Relaxed crystal structures

BiSBr (Pnma), relaxed in r2SCAN+D4:
{"group": "Pnma", "cell": {"a": 8.277, "b": 4.066, "c": 9.9}, "sites": [["Bi", "4c", 0.1331, 0.25, 0.1323], ["S", "4c", 0.3344, 0.25, 0.4503], ["Br", "4c", 0.0122, 0.25, 0.676]]}

AlSeBr (Pmn21), relaxed in r2SCAN+D4:
{"group": "Pmn2_1", "cell": {"a": 3.832, "b": 7.941, "c": 5.517}, "sites": [["Al", "2a", 0, 0.126, 0.758], ["Se", "2a", 0, 0.8665, -0.0123], ["Br", "2a", 0, 0.3635, 0.9802]]}

Li3BiSe2Br2 (R-3m), relaxed in r2SCAN+D4:
{"group": "R-3m", "cell": {"a": 4.018, "c": 38.593}, "sites": [["Bi", "3a", 0, 0, 0], ["Li", "3b", 0, 0, 0.5], ["Li", "6c", 0, 0, 0.2461], ["Se", "6c", 0, 0, 0.3793], ["Br", "6c", 0, 0, 0.1267]]}

Li4SeBr2 (R3m), relaxed in r2SCAN+D4:
{"group": "R3m", "cell": {"a": 4.122, "c": 29.926}, "sites": [["Se", "3a", 0, 0, 0], ["Br", "3a", 0, 0, 0.4468], ["Br", "3a", 0, 0, 0.2212], ["Li", "3a", 0, 0, 0.3557], ["Li", "3a", 0, 0, 0.0837], ["Li", "3a", 0, 0, 0.8593], ["Li", "3a", 0, 0, 0.6306]]}

Li4SeBr2 (R3m), relaxed in r2SCAN+D4:
{"group": "R3m", "cell": {"a": 4.147, "c": 30.374}, "sites": [["Se", "3a", 0, 0, 0], ["Br", "3a", 0, 0, 0.7781], ["Br", "3a", 0, 0, 0.2155], ["Li", "3a", 0, 0, 0.6892], ["Li", "3a", 0, 0, 0.0827], ["Li", "3a", 0, 0, 0.5235], ["Li", "3a", 0, 0, 0.3]]}

LiBiSeBr2 (Cmcm), relaxed in r2SCAN+D4:
{"group": "Cmcm", "cell": {"a": 4.057, "b": 13.24, "c": 9.563}, "sites": [["Li", "4a", 0, 0, 0], ["Bi", "4c", 0, 0.699, 0.25], ["Se", "4c", 0, 0.0617, 0.25], ["Br", "8f", 0, 0.358, 0.0547]]}

LiBiSeBr2 (Cmc21), relaxed in r2SCAN+D4:
{"group": "Cmc2_1", "cell": {"a": 4.054, "b": 13.293, "c": 9.658}, "sites": [["Li", "4a", 0, 0.0161, 0], ["Bi", "4a", 0, 0.6977, 0.284], ["Se", "4a", 0, 0.0617, 0.2574], ["Br", "4a", 0, 0.3621, 0.0639], ["Br", "4a", 0, 0.3549, 0.45]]}

Li3BiSe2Br2 (P3m1), relaxed in r2SCAN+D4:
{"group": "P3m1", "cell": {"a": 4.149, "c": 13.665}, "sites": [["Bi", "1a", 0, 0, 0], ["Se", "1b", "1/3", "2/3", 0.1153], ["Se", "1c", "2/3", "1/3", 0.8633], ["Li", "1b", "1/3", "2/3", 0.3047], ["Li", "1c", "2/3", "1/3", 0.5466], ["Li", "1b", "1/3", "2/3", 0.7877], ["Br", "1c", "2/3", "1/3", 0.3621], ["Br", "1b", "1/3", "2/3", 0.6049]]}

Li4SeBr2 (Amm2), relaxed in r2SCAN+D4:
{"group": "Amm2", "cell": {"a": 3.848, "b": 11.507, "c": 6.782}, "sites": [["Se", "2a", 0, 0, 0], ["Li", "2b", 0.5, 0, 0.2475], ["Li", "4e", 0.5, 0.1389, 0.9018], ["Li", "2a", 0, 0, 0.6233], ["Br", "4e", 0.5, 0.3462, 0.0236]]}

Li4SeBr2 (R3m), relaxed in r2SCAN+rVV10:
{"group": "R3m", "cell": {"a": 4.104, "c": 29.565}, "sites": [["Se", "3a", 0, 0, 0], ["Br", "3a", 0, 0, 0.4488], ["Br", "3a", 0, 0, 0.2216], ["Li", "3a", 0, 0, 0.3553], ["Li", "3a", 0, 0, 0.0842], ["Li", "3a", 0, 0, 0.8568], ["Li", "3a", 0, 0, 0.6286]]}
